Relaxed point defects in As2O3 (P21)

Each is one defect in a periodic cell, named by the atoms that it adds and removes. Nearby atoms may have rearranged, and its site needn't be the most stable one. Unless it was free, the lattice is the bulk crystal's, which may come from another functional.

Se in place of one As atom (As31O48Se, charge +1), loosely relaxed in r2SCAN+rVV10:
80
Lattice="-6.1242 0 -8.7242 8.2115 -9.0102 0.1352 -8.2115 -9.0102 -0.1352" pbc="T T T"
O -9.742 -13.661 -8.395
O -9.719 -9.167 -8.418
O -9.757 -4.66 -8.424
As -9.255 -10.911 -8.253
O -1.545 -9.167 -8.252
As -9.258 -6.368 -8.264
O -6.602 -16.857 -8.21
O -6.635 -12.296 -8.19
O -6.629 -7.764 -8.181
As -1.112 -10.894 -8.089
As -1.084 -6.373 -8.085
O -6.624 -3.249 -8.131
O -12.26 -8.643 -7.93
O -4.068 -13.117 -7.746
O -4.071 -8.594 -7.73
O -4.058 -4.065 -7.723
As -5.74 -13.725 -7.633
As -5.746 -9.215 -7.63
Se 2.54 -9.206 -7.623
As -5.71 -4.718 -7.598
As -3.438 -15.943 -5.439
As -3.442 -11.439 -5.447
As -3.451 -6.917 -5.445
As -3.449 -2.42 -5.437
O -5.141 -11.994 -5.348
O -5.154 -7.464 -5.339
O -5.155 -2.974 -5.339
O 3.077 -7.521 -5.247
O -10.791 -8.407 -5.044
O -2.584 -12.918 -4.907
As -8.117 -9.526 -4.949
As 0.055 -9.533 -4.862
O -2.605 -8.405 -4.927
As 0.07 -5.001 -4.865
O -2.598 -3.901 -4.921
As 0.081 -14.043 -4.796
O -7.69 -12.296 -4.748
O -7.687 -7.802 -4.704
O 0.513 -7.809 -4.705
O 0.507 -12.317 -4.58
O -6.627 -10.06 -4.081
O 1.568 -10.042 -4.025
O -6.646 -5.551 -4.047
O 1.574 -5.56 -4.042
As -6.194 -11.788 -3.88
As -6.185 -7.275 -3.862
O -3.548 -15.165 -3.806
O -3.517 -10.66 -3.805
As 1.987 -7.286 -3.801
O -3.517 -6.156 -3.795
O -3.522 -1.653 -3.789
As 2.003 -11.758 -3.74
O -9.177 -9.747 -3.489
O -0.967 -9.707 -3.375
O -0.962 -5.231 -3.387
O -0.994 -14.259 -3.333
As -2.699 -13.682 -3.266
As -2.674 -9.174 -3.286
As -2.662 -4.676 -3.275
As 5.546 -9.185 -3.129
As -0.403 -15.918 -1.187
As -0.386 -11.472 -1.081
As -0.376 -6.95 -1.069
As -0.463 -2.558 -1.062
O -2.068 -15.384 -0.955
O -2.072 -10.875 -0.991
O -2.056 -6.332 -0.99
O -2.075 -1.859 -0.945
As -4.947 -8.651 -0.721
O 0.518 -1.048 -0.564
O 0.5 -14.559 -0.538
As 3.12 -13.137 -0.489
O -4.595 -11.408 -0.459
O 0.488 -10.023 -0.527
As 3.127 -8.626 -0.461
O -4.576 -6.937 -0.504
O 0.49 -5.489 -0.507
As 3.136 -4.123 -0.466
O 3.589 -11.413 -0.333
O 3.608 -6.901 -0.301

Se in place of one As atom (As31O48Se, charge -1), loosely relaxed in r2SCAN+rVV10:
80
Lattice="-6.1242 0 -8.7242 8.2115 -9.0102 0.1352 -8.2115 -9.0102 -0.1352" pbc="T T T"
O -9.322 -13.38 -8.412
O -9.727 -9.331 -8.391
O -9.68 -4.704 -8.399
As -9.331 -11.225 -8.273
O -6.565 -16.791 -8.205
O -6.513 -12.286 -8.173
O -1.509 -9.097 -8.197
O -6.678 -7.867 -8.182
As -9.272 -6.451 -8.226
O -6.634 -3.309 -8.187
As -1.04 -10.818 -8.097
As -0.936 -6.054 -8.09
O -12.261 -8.754 -7.787
O -4.071 -8.492 -7.811
O -4.077 -4.277 -7.782
O -3.986 -13.15 -7.708
As -5.677 -9.259 -7.692
As -5.669 -13.765 -7.648
As -5.797 -4.771 -7.612
As 2.46 -9.274 -7.524
As -3.417 -11.461 -5.471
As -3.443 -6.922 -5.457
As -3.467 -15.938 -5.412
O -5.136 -11.978 -5.402
As -3.44 -2.401 -5.422
O -5.139 -7.49 -5.334
O -5.141 -2.965 -5.326
O 3.051 -7.499 -5.146
As -8.098 -9.512 -5.022
O -10.797 -8.392 -5.031
As 0.079 -14.012 -4.871
O -2.602 -12.933 -4.901
O -2.589 -8.399 -4.919
O -2.587 -3.883 -4.897
As 0.081 -9.494 -4.841
O -7.688 -7.787 -4.759
As 0.112 -5.005 -4.812
O -7.663 -12.289 -4.71
O 0.513 -12.286 -4.627
O 0.504 -7.776 -4.552
O -6.629 -5.528 -4.153
O -6.599 -10.028 -4.146
O 1.567 -10.038 -3.972
As -6.143 -11.741 -3.914
As -6.202 -7.249 -3.881
O 1.586 -5.535 -3.91
O -3.53 -15.168 -3.764
O -3.546 -10.658 -3.836
O -3.522 -6.141 -3.805
O -3.517 -1.628 -3.777
As 1.995 -11.763 -3.74
As 2.004 -7.267 -3.686
O -9.152 -9.771 -3.567
O -0.956 -14.264 -3.411
O -0.992 -9.767 -3.399
O -0.964 -5.227 -3.365
As -2.686 -9.193 -3.283
As -2.663 -4.674 -3.26
As -2.654 -13.702 -3.229
As 5.593 -9.179 -3.116
As -0.354 -15.989 -1.103
As -0.393 -11.545 -1.094
As -0.441 -7.068 -1.076
As -0.379 -2.509 -1.096
O -2 -15.359 -1.042
O -2.107 -11.034 -0.994
O -2.131 -6.5 -1.015
O -2.048 -1.785 -0.947
Se 2.506 -3.801 -0.769
O 0.485 -10.054 -0.595
O 0.506 -1.057 -0.554
O 0.574 -14.549 -0.545
O -4.826 -11.335 -0.47
As -5.032 -8.757 -0.526
As 3.26 -8.416 -0.458
O 0.402 -5.591 -0.51
As 3.209 -13.144 -0.448
O 3.646 -11.415 -0.298
O -4.63 -6.984 -0.33
O 3.677 -6.718 -0.219

Se in place of one As atom (As31O48Se, charge -3), loosely relaxed in r2SCAN+rVV10:
80
Lattice="-6.1242 0 -8.7242 8.2115 -9.0102 0.1352 -8.2115 -9.0102 -0.1352" pbc="T T T"
O -9.84 -9.19 -8.688
O -9.525 -13.805 -8.584
As -9.321 -10.861 -8.437
O -5.568 -15.93 -8.285
O -1.539 -9.201 -8.282
O -6.474 -11.886 -8.19
As -0.881 -6.567 -8.22
O -9.871 -4.64 -8.223
O -6.513 -3.509 -8.233
O -6.724 -7.705 -8.078
As -9.42 -6.355 -8.147
As -0.957 -10.873 -7.918
O -3.9 -4.35 -7.884
As -5.972 -13.642 -7.841
O -4.085 -8.498 -7.785
As -5.586 -4.933 -7.772
O -4.22 -13.293 -7.745
As -5.753 -9.154 -7.657
Se 1.227 -9.599 -7.151
O -11.913 -8.651 -7.152
As -3.614 -16.258 -5.801
As -3.502 -11.448 -5.527
As -3.395 -6.92 -5.495
O -5.204 -11.993 -5.351
O -5.078 -7.522 -5.357
As -3.475 -2.416 -5.449
O -5.126 -3.06 -5.246
O -2.618 -12.873 -4.994
O -2.5 -8.372 -4.991
O -10.676 -8.303 -4.997
O 3.021 -7.776 -4.98
As 0.112 -14.038 -4.94
As -8.173 -9.548 -4.924
O -2.539 -3.869 -4.913
O -7.726 -12.334 -4.761
O -7.622 -7.848 -4.839
As 0.107 -5.066 -4.818
As 0.302 -9.394 -4.684
O 0.51 -12.334 -4.519
O -6.615 -5.594 -4.176
O -6.684 -10.096 -4.068
O 0.594 -7.754 -4.073
O 1.679 -5.463 -4.032
As -6.22 -11.825 -3.883
O -3.582 -10.591 -3.895
As -6.173 -7.304 -3.916
O -3.703 -15.082 -3.805
O -3.462 -6.153 -3.84
O -3.471 -1.597 -3.838
O 1.618 -10.131 -3.705
O -1.039 -14.447 -3.649
As 2.012 -11.875 -3.642
O -0.991 -9.867 -3.502
As 2.238 -7.101 -3.525
As -2.713 -13.762 -3.361
O -9.177 -9.618 -3.413
As -2.638 -9.191 -3.351
O -0.937 -5.201 -3.324
As -2.65 -4.657 -3.281
As 5.528 -9.083 -3.14
As -0.043 -15.717 -1.147
As -0.343 -11.303 -1.149
O -2.087 -10.823 -1.145
As -0.601 -7.06 -1.061
O -1.898 -15.803 -1.033
As -0.391 -2.427 -0.98
O -0.008 -13.898 -0.926
O -2.166 -2.196 -0.899
O -2.175 -6.227 -0.849
O 0.54 -5.729 -0.689
O -4.582 -11.573 -0.631
O 0.372 -9.719 -0.641
As 3.317 -4.327 -0.616
As 3.148 -8.717 -0.496
As 3.074 -13.099 -0.416
O 3.728 -7.009 -0.398
O -4.738 -6.888 -0.347
O 3.428 -11.407 -0.225
As -5.455 -8.541 -0.153
O 0.118 -0.938 -0.183

Se in place of one As atom (As31O48Se, charge -2, atomic moments summing to 0.7 μB), loosely relaxed in r2SCAN+rVV10:
80
Lattice="-6.1242 0 -8.7242 8.2115 -9.0102 0.1352 -8.2115 -9.0102 -0.1352" pbc="T T T"
O -9.653 -4.562 -8.466
O -9.814 -13.647 -8.399
O -9.664 -9.121 -8.449
O -1.418 -9.077 -8.365
As -9.209 -6.279 -8.289
O -6.666 -3.349 -8.341
O -6.661 -12.489 -8.218
As -9.297 -10.845 -8.222
O -6.582 -7.88 -8.195
As -0.853 -10.793 -8.144
As -1.165 -6.367 -8.074
O -4.035 -13.109 -7.839
O 1.407 -7.79 -7.768
O -4.005 -8.715 -7.732
As -5.782 -4.714 -7.676
O -4.107 -4.073 -7.706
As -5.636 -13.848 -7.64
As -5.683 -9.317 -7.63
O -12.04 -8.34 -7.451
Se 1.566 -9.537 -7.263
As -3.516 -16.164 -5.85
As -3.561 -2.362 -5.501
O -5.085 -11.944 -5.405
As -3.349 -11.459 -5.441
As -3.464 -6.892 -5.387
O -5.156 -7.459 -5.264
O -5.242 -2.961 -5.324
O -10.728 -8.451 -5.213
O 3.025 -7.606 -5.227
As -8.09 -9.497 -5.062
O -2.624 -3.813 -4.977
O -2.587 -12.957 -4.908
O -7.624 -12.301 -4.861
As 0.196 -5.033 -4.922
As -0.001 -14.029 -4.77
O -2.598 -8.34 -4.817
As 0.062 -9.411 -4.68
O -7.708 -7.779 -4.719
O 0.439 -12.294 -4.524
O 0.559 -7.726 -4.394
O -6.611 -10.034 -4.182
O -6.682 -5.532 -4.059
As -6.154 -11.754 -3.957
O 1.686 -5.481 -4.013
O -3.596 -1.564 -3.865
O -3.577 -15.256 -3.843
O -3.483 -10.668 -3.797
O 1.518 -10.053 -3.821
As -6.24 -7.245 -3.817
O -3.524 -6.042 -3.785
As 1.949 -11.78 -3.69
O -9.199 -9.814 -3.674
As 2.187 -7.19 -3.713
O -0.927 -5.221 -3.514
O -1.026 -14.311 -3.329
As -2.796 -13.838 -3.273
As 5.566 -9.119 -3.278
As -2.591 -4.577 -3.332
O -1.013 -9.605 -3.173
As -2.737 -9.167 -3.183
As -0.366 -2.459 -1.269
As -0.431 -11.593 -1.064
As -0.326 -7.037 -1.076
O -2.105 -1.925 -1.148
O -1.963 -6.33 -0.994
As -0.502 -16.21 -0.888
O -2.078 -15.342 -0.854
O -2.083 -10.943 -0.945
O -7.718 -10.097 -0.859
O 0.547 -14.811 -0.454
As 3.229 -13.003 -0.539
O 0.513 -10.186 -0.486
As 3.183 -8.675 -0.49
O -4.508 -6.829 -0.491
O 0.607 -5.633 -0.504
O -4.637 -11.362 -0.41
As 3.081 -4.06 -0.449
O 3.616 -11.31 -0.302
As -5.186 -8.506 -0.293
O 3.55 -6.914 -0.335

Se in place of one As atom (As31O48Se, atomic moments summing to 0.7 μB), loosely relaxed in r2SCAN+rVV10:
80
Lattice="-6.1242 0 -8.7242 8.2115 -9.0102 0.1352 -8.2115 -9.0102 -0.1352" pbc="T T T"
O -9.595 -13.535 -8.392
O -9.749 -9.249 -8.411
O -9.721 -4.669 -8.389
As -9.289 -10.993 -8.263
O -6.598 -16.808 -8.214
O -6.615 -12.334 -8.183
O -1.512 -9.126 -8.239
O -6.648 -7.857 -8.185
As -9.269 -6.395 -8.22
O -6.607 -3.328 -8.204
As -1.049 -10.847 -8.107
As -0.998 -6.208 -8.095
O -12.26 -8.683 -7.834
O -4.069 -8.557 -7.763
O -4.048 -13.095 -7.743
O -4.018 -4.224 -7.736
As -5.701 -13.772 -7.643
As -5.697 -9.269 -7.637
As -5.764 -4.782 -7.641
As 2.469 -9.256 -7.519
As -3.443 -11.437 -5.468
As -3.46 -15.935 -5.425
O -5.143 -11.996 -5.364
As -3.444 -6.919 -5.45
As -3.423 -2.403 -5.418
O -5.138 -7.493 -5.337
O -5.123 -2.964 -5.347
O 3.059 -7.493 -5.172
As -8.113 -9.516 -4.988
O -10.796 -8.392 -5.035
As 0.086 -14.017 -4.87
O -2.59 -12.909 -4.93
O -2.581 -8.395 -4.924
O -2.575 -3.885 -4.894
As 0.085 -9.505 -4.846
O -7.689 -7.792 -4.756
As 0.106 -5.017 -4.811
O -7.68 -12.299 -4.703
O 0.53 -12.293 -4.655
O 0.512 -7.786 -4.575
O -6.628 -5.532 -4.15
O -6.616 -10.036 -4.122
O 1.576 -10.046 -3.986
As -6.17 -11.754 -3.891
As -6.201 -7.253 -3.886
O 1.585 -5.544 -3.915
O -3.524 -15.15 -3.786
As 2.008 -11.769 -3.762
O -3.535 -10.653 -3.823
O -3.528 -6.145 -3.8
O -3.517 -1.629 -3.779
As 2.008 -7.276 -3.708
O -9.165 -9.748 -3.527
O -0.959 -14.231 -3.404
O -0.977 -9.763 -3.394
O -0.965 -5.246 -3.361
As -2.657 -13.672 -3.273
As -2.668 -9.185 -3.289
As -2.66 -4.681 -3.261
As 5.57 -9.167 -3.119
As -0.382 -15.995 -1.111
As -0.394 -11.524 -1.069
As -0.425 -7.048 -1.076
As -0.392 -2.489 -1.103
O -2.03 -15.352 -1.01
O -2.084 -10.917 -0.977
O -2.089 -6.412 -0.976
O -2.044 -1.822 -0.968
As -5.072 -8.657 -0.579
Se 2.873 -3.985 -0.599
O 0.546 -14.566 -0.538
As 3.169 -13.127 -0.464
O -4.713 -11.382 -0.524
O 0.508 -10.073 -0.537
As 3.196 -8.52 -0.455
O 0.484 -5.595 -0.524
O 0.531 -1.084 -0.537
O -4.614 -6.933 -0.379
O 3.637 -11.404 -0.317
O 3.636 -6.808 -0.247

Se in place of one As atom (As31O48Se, charge +1), loosely relaxed in HSE06:
80
Lattice="-6.1242 0 -8.7242 8.2115 -9.0102 0.1352 -8.2115 -9.0102 -0.1352" pbc="T T T"
O -9.746 -13.671 -8.389
O -9.727 -9.175 -8.413
O -9.764 -4.666 -8.426
As -9.254 -10.91 -8.261
As -9.262 -6.367 -8.271
O -6.572 -16.835 -8.231
O -6.608 -12.254 -8.201
O -1.554 -9.174 -8.247
O -6.609 -7.725 -8.186
As -1.117 -10.891 -8.087
As -1.084 -6.376 -8.093
O -6.602 -3.216 -8.135
O -12.273 -8.635 -7.938
O -4.065 -13.113 -7.755
O -4.072 -8.592 -7.737
O -4.054 -4.07 -7.732
As -5.738 -13.682 -7.635
As -5.749 -9.179 -7.635
Se 2.546 -9.18 -7.642
As -5.713 -4.686 -7.605
As -3.441 -15.965 -5.433
As -3.443 -11.461 -5.438
As -3.451 -6.941 -5.438
As -3.444 -2.446 -5.43
O -5.142 -11.991 -5.338
O -5.155 -7.459 -5.335
O -5.152 -2.967 -5.338
O 3.073 -7.515 -5.239
O -10.816 -8.433 -5.045
O -2.607 -12.942 -4.907
As -8.113 -9.536 -4.944
As 0.05 -9.535 -4.85
O -2.629 -8.432 -4.922
As 0.079 -5.012 -4.853
O -2.618 -3.931 -4.919
As 0.085 -14.049 -4.793
O -7.683 -12.314 -4.744
O -7.682 -7.819 -4.706
O 0.517 -7.822 -4.691
O 0.515 -12.331 -4.587
O -6.633 -10.075 -4.081
O -6.653 -5.568 -4.052
O 1.554 -10.057 -4.027
O 1.571 -5.575 -4.031
As -6.197 -11.795 -3.886
As -6.19 -7.282 -3.873
O -3.526 -15.191 -3.809
As 2.002 -11.764 -3.754
O -3.498 -10.688 -3.806
As 1.987 -7.294 -3.802
O -3.497 -6.181 -3.799
O -3.501 -1.678 -3.796
O -9.179 -9.744 -3.498
O -0.975 -9.703 -3.378
O -0.961 -5.228 -3.394
O -0.991 -14.253 -3.344
As -2.698 -13.707 -3.278
As -2.682 -9.198 -3.291
As -2.661 -4.699 -3.283
As 5.544 -9.207 -3.141
As -0.414 -15.883 -1.178
As -0.382 -11.432 -1.082
As -0.377 -6.918 -1.067
O -2.073 -15.377 -0.953
O -2.068 -10.869 -0.985
O -2.057 -6.332 -0.982
As -0.458 -2.518 -1.049
O -2.072 -1.842 -0.927
As -4.951 -8.648 -0.703
O 0.511 -1.008 -0.561
O 0.477 -14.527 -0.524
As 3.128 -13.133 -0.485
O -4.583 -11.42 -0.455
O 0.467 -9.983 -0.522
As 3.131 -8.628 -0.453
O -4.57 -6.942 -0.5
O 0.467 -5.456 -0.505
As 3.145 -4.127 -0.458
O 3.6 -11.419 -0.333
O 3.615 -6.911 -0.3

Se in place of one As atom (As31O48Se, atomic moments summing to 0.7 μB), loosely relaxed in HSE06:
80
Lattice="-6.1242 0 -8.7242 8.2115 -9.0102 0.1352 -8.2115 -9.0102 -0.1352" pbc="T T T"
O -9.683 -9.091 -8.453
O -9.681 -4.58 -8.458
O -9.753 -13.644 -8.379
As -9.263 -10.798 -8.255
O -1.515 -9.122 -8.288
As -9.226 -6.31 -8.313
O -6.548 -12.249 -8.2
O -6.535 -7.679 -8.2
O -6.636 -3.273 -8.177
O -6.697 -16.772 -8.077
As -1.067 -10.839 -8.101
As -1.111 -6.352 -8.08
O -4.009 -13.122 -7.77
O -12.186 -8.367 -7.811
O -4.061 -4.038 -7.755
As -5.729 -9.164 -7.656
O -4.033 -8.631 -7.732
As -5.698 -4.707 -7.66
As -5.683 -13.687 -7.633
Se 2.207 -9.256 -7.425
As -3.485 -16.085 -5.587
As -3.472 -2.469 -5.468
O -5.126 -11.94 -5.368
As -3.399 -11.498 -5.427
As -3.431 -6.99 -5.407
O -5.198 -2.937 -5.386
O 3.014 -7.565 -5.256
O -5.149 -7.454 -5.328
O -10.861 -8.553 -5.17
O -2.647 -13.033 -4.952
As -8.091 -9.55 -4.964
O -2.689 -3.986 -4.958
O -2.675 -8.508 -4.875
As 0.114 -5.024 -4.873
As 0.068 -14.086 -4.815
O -7.647 -12.324 -4.775
As -0.009 -9.535 -4.786
O -7.671 -7.832 -4.72
O 0.495 -7.829 -4.65
O 0.485 -12.358 -4.621
O -6.635 -10.087 -4.052
O -6.66 -5.575 -4.065
O 1.505 -10.085 -3.994
O 1.586 -5.588 -4.018
O -3.483 -15.337 -3.896
As -6.167 -11.802 -3.902
As -6.191 -7.285 -3.864
As 1.969 -11.796 -3.783
O -3.435 -10.786 -3.764
As 1.997 -7.314 -3.796
O -3.458 -6.226 -3.771
O -3.495 -1.729 -3.815
O -9.191 -9.744 -3.55
O -0.999 -14.285 -3.374
O -0.948 -5.203 -3.43
As -2.734 -13.841 -3.331
O -0.989 -9.66 -3.282
As -2.658 -4.707 -3.302
As -2.726 -9.249 -3.217
As 5.524 -9.219 -3.224
As -0.38 -11.433 -1.085
As -0.334 -6.909 -1.105
As -0.422 -15.969 -1.026
O -2.06 -10.882 -0.98
O -1.988 -6.283 -1.01
As -0.421 -2.452 -1.033
O -2.062 -1.838 -0.964
O -2.07 -15.357 -0.908
O -4.506 -6.815 -0.552
O 0.539 -5.453 -0.568
O 0.489 -14.562 -0.495
As 3.188 -13.092 -0.495
O 0.459 -9.964 -0.541
As 3.145 -8.609 -0.47
As -5.108 -8.525 -0.528
As 3.167 -4.064 -0.464
O -4.582 -11.366 -0.439
O 0.471 -0.984 -0.38
O 3.621 -11.362 -0.316
O 3.597 -6.885 -0.317

Se in place of one As atom (As31O48Se, charge -1), loosely relaxed in HSE06:
80
Lattice="-6.1242 0 -8.7242 8.2115 -9.0102 0.1352 -8.2115 -9.0102 -0.1352" pbc="T T T"
O -9.614 -9.096 -8.522
O -9.659 -4.542 -8.464
O -1.466 -9.096 -8.381
As -9.257 -10.809 -8.258
As -9.197 -6.257 -8.283
O -6.708 -3.381 -8.296
O -6.604 -12.411 -8.225
O -6.562 -7.797 -8.211
O -1.608 -4.63 -8.19
As -0.996 -10.809 -8.131
As -1.152 -6.348 -8.059
O 1.436 -7.81 -7.938
O -4.021 -13.148 -7.811
O -4.118 -4.002 -7.76
As -5.658 -13.802 -7.652
O -4.02 -8.678 -7.742
As -5.73 -4.733 -7.679
As -5.705 -9.246 -7.638
Se 1.669 -9.505 -7.486
O -11.963 -8.35 -7.45
As -3.484 -16.182 -5.817
As -3.539 -2.399 -5.49
O -5.11 -11.923 -5.402
As -3.37 -11.495 -5.447
As -3.467 -6.928 -5.41
O 3.043 -7.613 -5.251
O -5.164 -7.447 -5.285
O -5.236 -2.947 -5.342
O -10.734 -8.491 -5.187
As -8.087 -9.535 -4.972
O -2.662 -3.876 -4.971
O -2.637 -12.997 -4.914
O -2.634 -8.401 -4.873
As 0.182 -5.026 -4.898
O -7.631 -12.31 -4.806
As 0.001 -14.05 -4.748
As 0.085 -9.44 -4.68
O -7.692 -7.819 -4.68
O 0.454 -12.324 -4.528
O 0.579 -7.758 -4.442
O -6.624 -10.073 -4.075
O -6.694 -5.558 -4.041
O 1.677 -5.509 -4.036
O -3.552 -15.308 -3.859
As -6.145 -11.789 -3.937
O -3.556 -1.622 -3.858
O -3.465 -10.703 -3.814
O 1.528 -10.08 -3.833
As -6.22 -7.258 -3.826
As 2.181 -7.211 -3.75
O -3.487 -6.119 -3.799
As 1.963 -11.805 -3.714
O -9.196 -9.787 -3.576
O -0.926 -5.203 -3.488
O -1.042 -14.29 -3.321
As -2.82 -13.869 -3.295
O -1.003 -9.628 -3.261
As 5.546 -9.152 -3.264
As -2.615 -4.636 -3.34
As -2.735 -9.196 -3.243
As -0.395 -11.536 -1.071
As -0.333 -6.98 -1.09
As -0.451 -2.508 -1.146
O -2.123 -1.966 -1.081
As -0.515 -16.063 -0.994
O -2.064 -10.956 -0.981
O -1.959 -6.275 -0.981
O -2.098 -15.272 -0.86
O 0.527 -14.721 -0.485
As 3.21 -13.042 -0.51
O 0.482 -10.1 -0.49
As 3.148 -8.618 -0.495
O -4.489 -6.799 -0.486
O 0.606 -5.577 -0.531
O -4.598 -11.353 -0.416
As 3.138 -4.047 -0.449
O 0.359 -1.075 -0.397
O 3.592 -11.327 -0.273
As -5.135 -8.476 -0.295
O 3.565 -6.886 -0.31

Se in place of one As atom (As31O48Se, charge -2, atomic moments summing to 0.7 μB), relaxed in HSE06:
80
Lattice="-6.1242 0 -8.7242 8.2115 -9.0102 0.1352 -8.2115 -9.0102 -0.1352" pbc="T T T"
O -9.654 -4.577 -8.464
O -9.67 -9.15 -8.411
O -1.439 -9.085 -8.376
As -9.203 -6.288 -8.292
O -6.619 -3.275 -8.349
O -6.626 -12.461 -8.234
As -9.294 -10.866 -8.218
As -0.865 -10.792 -8.168
O -6.548 -7.834 -8.215
O -1.602 -4.665 -8.25
As -1.17 -6.391 -8.073
O -4.023 -13.115 -7.851
O 1.454 -7.778 -7.788
As -5.63 -13.824 -7.655
O -4.004 -8.711 -7.746
As -5.782 -4.658 -7.69
O -4.097 -4.073 -7.713
As -5.683 -9.277 -7.64
O -12.028 -8.326 -7.444
Se 1.524 -9.498 -7.267
As -3.516 -16.175 -5.842
As -3.574 -2.37 -5.491
O -5.079 -11.92 -5.394
As -3.342 -11.479 -5.425
As -3.465 -6.905 -5.38
O -5.16 -7.439 -5.261
O -5.25 -2.956 -5.305
O -10.742 -8.465 -5.214
O 3.033 -7.609 -5.219
As -8.082 -9.511 -5.057
O -2.655 -3.82 -4.967
O -2.621 -12.988 -4.894
O -7.609 -12.318 -4.868
As 0.201 -5.038 -4.926
As -0.006 -14.048 -4.762
O -2.639 -8.366 -4.811
As 0.043 -9.432 -4.67
O -7.701 -7.8 -4.714
O 0.436 -12.321 -4.527
O 0.558 -7.754 -4.42
O -6.62 -10.054 -4.168
O -6.696 -5.551 -4.056
As -6.156 -11.765 -3.96
O 1.671 -5.512 -4.022
O -3.59 -1.571 -3.87
O -3.553 -15.298 -3.843
O -3.448 -10.697 -3.788
O 1.488 -10.078 -3.815
As -6.244 -7.253 -3.824
O -3.503 -6.057 -3.79
As 1.932 -11.796 -3.692
O -9.202 -9.819 -3.692
As 2.162 -7.217 -3.73
O -0.928 -5.205 -3.534
O -1.033 -14.308 -3.332
As -2.803 -13.875 -3.277
As 5.57 -9.133 -3.289
As -2.591 -4.589 -3.34
O -1.021 -9.568 -3.172
As -2.75 -9.181 -3.184
As -0.351 -2.384 -1.259
As -0.424 -11.557 -1.062
As -0.318 -6.984 -1.081
O -2.1 -1.918 -1.15
O -1.964 -6.327 -0.991
As -0.495 -16.186 -0.883
O -2.071 -10.928 -0.923
O -2.084 -15.365 -0.837
O -7.769 -9.995 -0.848
O 0.531 -14.782 -0.454
As 3.244 -13.012 -0.53
O 0.503 -10.153 -0.48
As 3.174 -8.668 -0.497
O -4.486 -6.853 -0.489
O 0.578 -5.57 -0.513
O -4.611 -11.391 -0.419
As 3.099 -4.081 -0.44
O 3.639 -11.322 -0.296
As -5.167 -8.519 -0.268
O 3.553 -6.921 -0.343

Se in place of one As atom (As31O48Se, charge -3), loosely relaxed in HSE06:
80
Lattice="-6.1242 0 -8.7242 8.2115 -9.0102 0.1352 -8.2115 -9.0102 -0.1352" pbc="T T T"
O -9.866 -9.194 -8.749
O -9.523 -13.818 -8.596
As -9.338 -10.848 -8.469
O -5.543 -15.917 -8.324
O -1.541 -9.191 -8.256
O -6.482 -11.893 -8.19
As -0.896 -6.571 -8.209
O -9.872 -4.64 -8.226
O -6.474 -3.476 -8.245
O -6.697 -7.69 -8.074
As -9.417 -6.339 -8.149
As -5.96 -13.636 -7.854
As -0.954 -10.863 -7.909
O -3.886 -4.34 -7.904
O -4.228 -13.257 -7.76
O -4.085 -8.519 -7.779
As -5.569 -4.901 -7.78
As -5.751 -9.15 -7.656
Se 1.23 -9.588 -7.169
O -11.892 -8.626 -7.171
As -3.589 -16.263 -5.801
As -3.517 -11.448 -5.513
As -3.422 -6.933 -5.475
As -3.474 -2.438 -5.447
O -5.213 -11.982 -5.328
O -5.094 -7.533 -5.317
O -5.127 -3.053 -5.238
O -2.647 -12.873 -4.987
O -2.523 -8.378 -4.985
O -10.686 -8.324 -4.99
O 3.031 -7.742 -5.012
As 0.112 -14.045 -4.935
As -8.182 -9.558 -4.906
O -2.565 -3.894 -4.908
O -7.729 -12.348 -4.757
O -7.636 -7.866 -4.82
As 0.116 -5.074 -4.822
As 0.324 -9.396 -4.683
O 0.52 -12.35 -4.525
O -6.635 -5.612 -4.164
O -6.703 -10.111 -4.055
O 0.626 -7.771 -4.065
O 1.675 -5.472 -4.035
As -6.24 -11.832 -3.878
O -3.566 -10.595 -3.897
As -6.202 -7.314 -3.899
O -3.693 -15.096 -3.844
O -3.459 -6.167 -3.83
O -3.452 -1.618 -3.848
O -1.049 -14.428 -3.659
As 2.011 -11.885 -3.652
O 1.626 -10.149 -3.713
O -0.979 -9.858 -3.52
As 2.259 -7.1 -3.546
As -2.726 -13.774 -3.38
O -9.185 -9.623 -3.41
As -2.625 -9.198 -3.358
O -0.94 -5.223 -3.353
As -2.644 -4.68 -3.283
As 5.522 -9.106 -3.144
As -0.062 -15.704 -1.155
As -0.347 -11.297 -1.137
O -2.08 -10.829 -1.144
O -1.896 -15.818 -0.991
As -0.592 -7.041 -1.041
As -0.409 -2.396 -0.975
O -0.012 -13.896 -0.915
O -2.174 -2.189 -0.879
O -2.158 -6.22 -0.83
O -4.562 -11.592 -0.667
O 0.534 -5.705 -0.676
O 0.36 -9.72 -0.629
As 3.33 -4.334 -0.623
As 3.156 -8.721 -0.473
As 3.079 -13.071 -0.399
O 3.726 -7.019 -0.383
O -4.72 -6.875 -0.354
O 3.453 -11.394 -0.183
As -5.459 -8.506 -0.161
O 0.082 -0.916 -0.192
